Relaxed point defects in Zn5Te4Se (P3m1)

Each is one defect in a periodic cell, named by the atoms that it adds and removes. Nearby atoms may have rearranged, and its site needn't be the most stable one. Unless it was free, the lattice is the bulk crystal's, which may come from another functional.

P in place of one Te atom (PSe8Te31Zn40, charge -1), relaxed in r2SCAN+rVV10:
80
Lattice="8.4617 0 0 4.2309 7.328 0 0 0 34.8023" pbc="T T T"
Zn 4.24 0.032 0.011
Zn 8.47 0.033 0.009
Zn 6.356 3.696 0.009
Zn 10.586 3.696 0.009
Te 2.11 3.646 2.639
Te 6.341 3.646 2.639
Te 4.225 7.31 2.639
Te 8.456 7.31 2.64
Zn 4.218 2.412 3.587
Zn 8.449 2.412 3.586
Zn 6.333 6.076 3.586
Zn 10.564 6.076 3.586
Se 4.228 2.462 6.028
Se 8.458 2.463 6.028
Se 6.344 6.128 6.027
Se 10.574 6.127 6.028
Zn 4.241 0.038 6.766
Zn 8.471 0.038 6.76
Zn 6.355 3.703 6.761
Zn 10.587 3.702 6.761
Te 6.323 3.647 9.381
Te 10.558 3.646 9.381
Te 8.439 7.308 9.389
Te 12.671 7.308 9.38
Zn 8.431 2.411 10.337
Zn 4.201 2.414 10.354
Zn 6.311 6.075 10.357
Zn 10.549 6.075 10.353
Se 4.254 2.455 12.778
Se 8.484 2.456 12.757
Se 6.36 6.116 12.78
Se 10.602 6.119 12.776
Zn 0.039 0.044 13.548
Zn 4.268 0.025 13.526
Zn 2.15 3.689 13.536
Zn 6.398 3.687 13.546
Te 2.093 3.624 16.142
Te 8.446 7.291 16.126
Te 8.452 0.033 16.158
Te 6.386 3.607 16.152
Zn 4.224 2.408 17.058
Zn 6.306 6.054 17.07
Zn 10.572 6.069 17.06
Zn 8.465 2.416 17.365
Te 4.239 2.491 19.662
P 8.481 2.465 19.671
Te 6.323 6.104 19.675
Te 10.608 6.112 19.665
Zn 8.475 0.284 20.42
Zn 6.586 3.561 20.413
Zn 10.373 3.572 20.41
Zn 4.238 0.031 20.469
Te 8.457 0 23.129
Te 2.108 3.639 23.125
Te 6.363 3.632 23.125
Te 8.46 7.311 23.148
Zn 4.227 2.422 24.026
Zn 6.328 6.071 24.021
Zn 10.577 6.073 24.024
Zn 8.462 2.414 24.083
Te 4.233 2.464 26.703
Te 8.465 2.465 26.74
Te 6.349 6.126 26.704
Te 10.58 6.127 26.703
Zn 4.239 0.034 27.63
Zn 8.472 0.027 27.638
Zn 6.35 3.699 27.639
Zn 10.591 3.699 27.639
Te 2.119 3.649 30.302
Te 6.345 3.649 30.302
Te 4.232 7.311 30.302
Te 8.461 7.311 30.297
Zn 4.226 2.411 31.232
Zn 8.456 2.414 31.227
Zn 6.34 6.077 31.232
Zn 10.57 6.079 31.23
Te 4.233 2.463 33.877
Te 8.464 2.463 33.874
Te 6.349 6.127 33.876
Te 10.579 6.128 33.876

P in place of one Te atom (PSe18Te71Zn90, charge +1), relaxed in r2SCAN+rVV10:
180
Lattice="12.6926 0 0 6.3463 10.9921 0 0 0 34.8023" pbc="T T T"
Zn 4.241 0.034 0.013
Zn 8.472 0.032 0.013
Zn 12.704 0.034 0.014
Zn 6.355 3.697 0.009
Zn 10.586 3.697 0.013
Zn 14.819 3.696 0.014
Zn 8.471 7.361 0.012
Zn 12.703 7.361 0.008
Zn 16.933 7.36 0.013
Te 2.118 3.646 2.634
Te 6.346 3.645 2.629
Te 10.575 3.646 2.633
Te 4.232 7.309 2.632
Te 8.461 7.31 2.632
Te 12.693 7.307 2.628
Te 6.347 10.978 2.633
Te 10.579 10.972 2.632
Te 14.807 10.971 2.632
Zn 4.229 2.416 3.579
Zn 8.456 2.415 3.577
Zn 12.689 2.421 3.579
Zn 6.343 6.08 3.578
Zn 10.573 6.082 3.577
Zn 14.805 6.081 3.578
Zn 8.458 9.746 3.578
Zn 12.689 9.742 3.578
Zn 16.92 9.745 3.578
Se 4.229 2.468 6.024
Se 8.458 2.468 6.023
Se 12.691 2.47 6.023
Se 6.345 6.132 6.023
Se 10.575 6.132 6.023
Se 14.806 6.133 6.023
Se 8.46 9.796 6.023
Se 12.691 9.795 6.023
Se 16.922 9.796 6.023
Zn 4.232 0.036 6.738
Zn 8.463 0.036 6.738
Zn 12.694 0.038 6.737
Zn 6.347 3.701 6.739
Zn 10.578 3.701 6.736
Zn 14.81 3.701 6.737
Zn 8.463 7.365 6.737
Zn 12.694 7.365 6.738
Zn 16.925 7.365 6.737
Te 6.332 3.652 9.375
Te 10.563 3.656 9.372
Te 14.794 3.656 9.373
Te 8.448 7.318 9.373
Te 12.681 7.317 9.374
Te 16.912 7.319 9.373
Te 10.567 10.979 9.374
Te 14.798 10.979 9.374
Te 19.03 10.985 9.373
Zn 4.213 2.427 10.306
Zn 8.447 2.427 10.306
Zn 12.675 2.431 10.306
Zn 6.331 6.092 10.306
Zn 10.561 6.093 10.307
Zn 14.795 6.092 10.307
Zn 8.448 9.756 10.307
Zn 12.679 9.755 10.307
Zn 16.913 9.756 10.307
Se 4.252 2.457 12.76
Se 8.484 2.457 12.76
Se 12.714 2.458 12.758
Se 6.369 6.12 12.76
Se 10.599 6.12 12.761
Se 14.83 6.121 12.761
Se 8.484 9.784 12.759
Se 12.715 9.785 12.761
Se 16.947 9.785 12.76
Zn 2.142 3.685 13.45
Zn 0.032 0.023 13.451
Zn 4.258 0.021 13.45
Zn 8.495 0.021 13.451
Zn 6.376 3.684 13.453
Zn 10.61 3.685 13.451
Zn 12.723 7.35 13.451
Zn 4.262 7.351 13.451
Zn 8.492 7.352 13.452
Te 2.113 3.636 16.104
Te 6.351 3.637 16.107
Te 10.589 3.636 16.105
Te 4.237 7.314 16.104
Te 8.467 7.315 16.106
Te 12.696 7.304 16.103
Te 6.35 10.973 16.098
Te 10.575 10.961 16.104
Te 14.819 10.96 16.106
Zn 4.227 2.408 17.026
Zn 8.465 2.408 17.028
Zn 6.347 6.077 17.024
Zn 10.574 6.073 17.029
Zn 14.811 6.074 17.023
Zn 12.691 9.74 17.029
Zn 12.692 2.405 17.062
Zn 8.451 9.746 17.061
Zn 16.933 9.745 17.057
Te 12.711 2.409 19.686
Te 4.242 2.467 19.656
Te 8.484 2.469 19.659
Te 6.37 6.137 19.655
Te 10.593 6.126 19.662
Te 14.832 6.128 19.657
Te 8.439 9.816 19.687
Te 12.712 9.812 19.663
Te 16.991 9.817 19.684
Zn 4.237 0.031 20.606
Zn 8.513 0.03 20.594
Zn 6.365 3.7 20.577
Zn 10.622 3.687 20.603
Zn 14.812 3.691 20.603
Zn 4.261 7.372 20.592
Zn 8.49 7.374 20.603
Zn 12.717 7.366 20.569
Zn 0.028 0.03 20.897
Te 6.354 3.645 23.197
Te 10.617 3.627 23.221
Te 14.773 3.626 23.219
Te 12.696 7.321 23.194
Te 8.466 7.353 23.222
Te 16.936 7.36 23.212
P 6.353 10.985 23.205
Te 10.533 10.956 23.221
Te 14.858 10.96 23.211
Zn 12.673 2.138 24.023
Zn 8.192 9.87 24.02
Zn 17.169 9.888 24.026
Zn 4.214 2.412 24.104
Zn 8.467 2.408 24.115
Zn 6.34 6.086 24.11
Zn 10.572 6.078 24.134
Zn 14.81 6.083 24.118
Zn 12.689 9.764 24.123
Te 12.719 2.445 26.691
Te 4.254 2.474 26.743
Te 8.491 2.476 26.748
Te 6.379 6.13 26.744
Te 14.842 6.141 26.748
Te 8.467 9.806 26.691
Te 16.977 9.808 26.697
Te 10.61 6.139 26.758
Te 12.724 9.811 26.753
Zn 0.04 0.038 27.693
Zn 4.237 0.032 27.66
Zn 8.534 0.034 27.666
Zn 6.373 3.699 27.692
Zn 10.643 3.689 27.665
Zn 14.818 3.692 27.66
Zn 4.28 7.388 27.666
Zn 8.496 7.391 27.667
Zn 12.734 7.371 27.689
Te 2.117 3.64 30.295
Te 6.351 3.643 30.314
Te 10.583 3.641 30.299
Te 4.236 7.31 30.297
Te 8.465 7.307 30.3
Te 12.699 7.31 30.313
Te 6.352 10.969 30.319
Te 10.581 10.971 30.295
Te 14.818 10.97 30.298
Zn 4.226 2.41 31.244
Zn 8.462 2.408 31.247
Zn 6.342 6.079 31.247
Zn 10.574 6.073 31.246
Zn 14.809 6.072 31.246
Zn 12.691 9.745 31.248
Zn 12.689 2.411 31.251
Zn 8.462 9.737 31.25
Zn 16.921 9.738 31.254
Te 4.236 2.467 33.868
Te 8.468 2.467 33.871
Te 12.7 2.47 33.873
Te 6.353 6.133 33.871
Te 10.583 6.131 33.87
Te 14.816 6.13 33.869
Te 8.47 9.796 33.873
Te 12.699 9.798 33.87
Te 16.932 9.795 33.874

P in place of one Te atom (PSe18Te71Zn90, atomic moments summing to 0.7 μB), relaxed in r2SCAN+rVV10:
180
Lattice="12.6926 0 0 6.3463 10.9921 0 0 0 34.8023" pbc="T T T"
Zn 4.234 0.033 0.001
Zn 8.462 0.033 0
Zn 12.694 0.035 0
Zn 10.579 3.698 0.001
Zn 14.81 3.698 0.001
Zn 8.464 7.361 0
Zn 12.694 7.361 -0.003
Zn 16.924 7.362 0
Te 2.111 3.645 2.63
Te 6.34 3.644 2.626
Te 10.569 3.645 2.63
Te 4.226 7.309 2.63
Te 8.455 7.309 2.63
Te 12.687 7.307 2.627
Te 6.342 10.977 2.629
Te 10.574 10.972 2.63
Te 14.802 10.971 2.629
Zn 4.225 2.417 3.569
Zn 8.453 2.417 3.568
Zn 12.685 2.421 3.569
Zn 6.339 6.081 3.569
Zn 10.569 6.082 3.568
Zn 14.801 6.082 3.568
Zn 8.454 9.747 3.568
Zn 12.686 9.743 3.569
Zn 16.918 9.747 3.568
Se 4.228 2.465 6.019
Se 8.457 2.465 6.018
Se 12.688 2.466 6.019
Se 6.342 6.129 6.019
Se 10.573 6.129 6.019
Se 14.804 6.129 6.019
Se 8.457 9.792 6.018
Se 12.689 9.792 6.019
Se 16.92 9.793 6.018
Zn 4.231 0.032 6.727
Zn 8.462 0.033 6.728
Zn 12.693 0.034 6.727
Zn 6.347 3.697 6.729
Zn 10.577 3.697 6.728
Zn 14.809 3.697 6.728
Zn 8.462 7.361 6.729
Zn 12.693 7.361 6.729
Zn 16.924 7.361 6.729
Te 6.326 3.653 9.367
Te 10.556 3.654 9.366
Te 14.788 3.655 9.366
Te 8.441 7.316 9.367
Te 12.673 7.318 9.368
Te 16.905 7.318 9.367
Te 10.558 10.981 9.365
Te 14.79 10.981 9.366
Te 19.023 10.984 9.365
Zn 4.207 2.428 10.304
Zn 8.439 2.428 10.305
Zn 12.669 2.431 10.303
Zn 6.323 6.092 10.306
Zn 10.554 6.092 10.307
Zn 14.786 6.093 10.305
Zn 8.44 9.756 10.304
Zn 12.67 9.758 10.305
Zn 16.904 9.758 10.302
Se 4.242 2.455 12.754
Se 8.474 2.453 12.754
Se 12.704 2.455 12.75
Se 6.356 6.119 12.756
Se 10.587 6.118 12.756
Se 14.819 6.118 12.755
Se 8.472 9.784 12.752
Se 12.703 9.785 12.754
Se 16.935 9.782 12.75
Zn 0.018 0.022 13.455
Zn 4.247 0.02 13.458
Zn 8.483 0.018 13.459
Zn 2.132 3.683 13.457
Zn 6.366 3.683 13.457
Zn 10.599 3.682 13.457
Zn 12.711 7.349 13.453
Zn 4.249 7.351 13.458
Zn 8.48 7.351 13.458
Te 2.111 3.635 16.101
Te 6.348 3.636 16.099
Te 10.586 3.634 16.102
Te 4.233 7.314 16.104
Te 8.463 7.315 16.103
Te 12.692 7.301 16.095
Te 6.347 10.974 16.093
Te 10.57 10.96 16.103
Te 14.815 10.96 16.105
Zn 4.227 2.409 17.026
Zn 8.463 2.41 17.03
Zn 6.346 6.076 17.019
Zn 10.573 6.073 17.027
Zn 14.809 6.074 17.022
Zn 12.69 9.739 17.026
Zn 12.692 2.406 17.067
Zn 8.447 9.749 17.066
Zn 16.934 9.748 17.065
Te 4.231 2.466 19.648
Te 6.35 6.13 19.646
Te 12.709 2.405 19.691
Te 8.471 2.469 19.652
Te 10.575 6.121 19.655
Te 14.817 6.132 19.651
Te 8.423 9.824 19.69
Te 12.698 9.804 19.651
Te 16.966 9.817 19.689
Zn 4.228 0.027 20.591
Zn 8.481 0.029 20.592
Zn 6.351 3.695 20.57
Zn 10.611 3.679 20.597
Zn 14.809 3.694 20.597
Zn 8.467 7.372 20.583
Zn 12.697 7.362 20.568
Zn 16.933 7.369 20.588
Zn 12.698 0.025 20.9
P 12.682 -0.001 23.208
Te 10.599 3.631 23.216
Te 14.757 3.63 23.213
Te 6.339 3.653 23.191
Te 12.685 7.329 23.195
Te 8.448 7.36 23.207
Te 16.923 7.36 23.208
Te 10.514 10.967 23.209
Te 14.848 10.955 23.211
Zn 12.663 2.148 24.024
Zn 8.181 9.878 24.024
Zn 17.162 9.885 24.021
Zn 4.198 2.425 24.096
Zn 8.456 2.409 24.1
Zn 6.334 6.093 24.097
Zn 10.55 6.092 24.107
Zn 14.802 6.085 24.107
Zn 12.664 9.781 24.108
Te 12.704 2.442 26.695
Te 4.238 2.469 26.735
Te 8.471 2.467 26.739
Te 6.348 6.128 26.736
Te 10.58 6.132 26.743
Te 14.811 6.136 26.742
Te 8.448 9.803 26.697
Te 12.697 9.805 26.741
Te 16.947 9.8 26.692
Zn 4.218 0.026 27.652
Zn 8.5 0.022 27.651
Zn 12.702 0.029 27.679
Zn 6.358 3.697 27.68
Zn 10.618 3.678 27.651
Zn 14.806 3.688 27.654
Zn 8.465 7.379 27.653
Zn 12.699 7.366 27.67
Zn 16.935 7.379 27.653
Te 2.113 3.641 30.294
Te 6.346 3.644 30.308
Te 10.58 3.639 30.293
Te 4.231 7.307 30.291
Te 8.461 7.306 30.292
Te 12.692 7.309 30.304
Te 6.346 10.969 30.312
Te 10.573 10.971 30.292
Te 14.811 10.97 30.292
Zn 4.226 2.412 31.233
Zn 8.462 2.41 31.232
Zn 12.69 2.412 31.238
Zn 6.343 6.083 31.233
Zn 10.572 6.074 31.232
Zn 14.807 6.075 31.233
Zn 8.459 9.739 31.238
Zn 12.688 9.748 31.231
Zn 16.919 9.739 31.238
Te 4.23 2.469 33.866
Te 8.463 2.468 33.865
Te 12.693 2.472 33.869
Te 6.346 6.135 33.867
Te 10.577 6.133 33.865
Te 14.809 6.133 33.865
Te 8.462 9.798 33.869
Te 12.693 9.797 33.864
Te 16.923 9.798 33.868
Zn 6.348 3.698 34.798
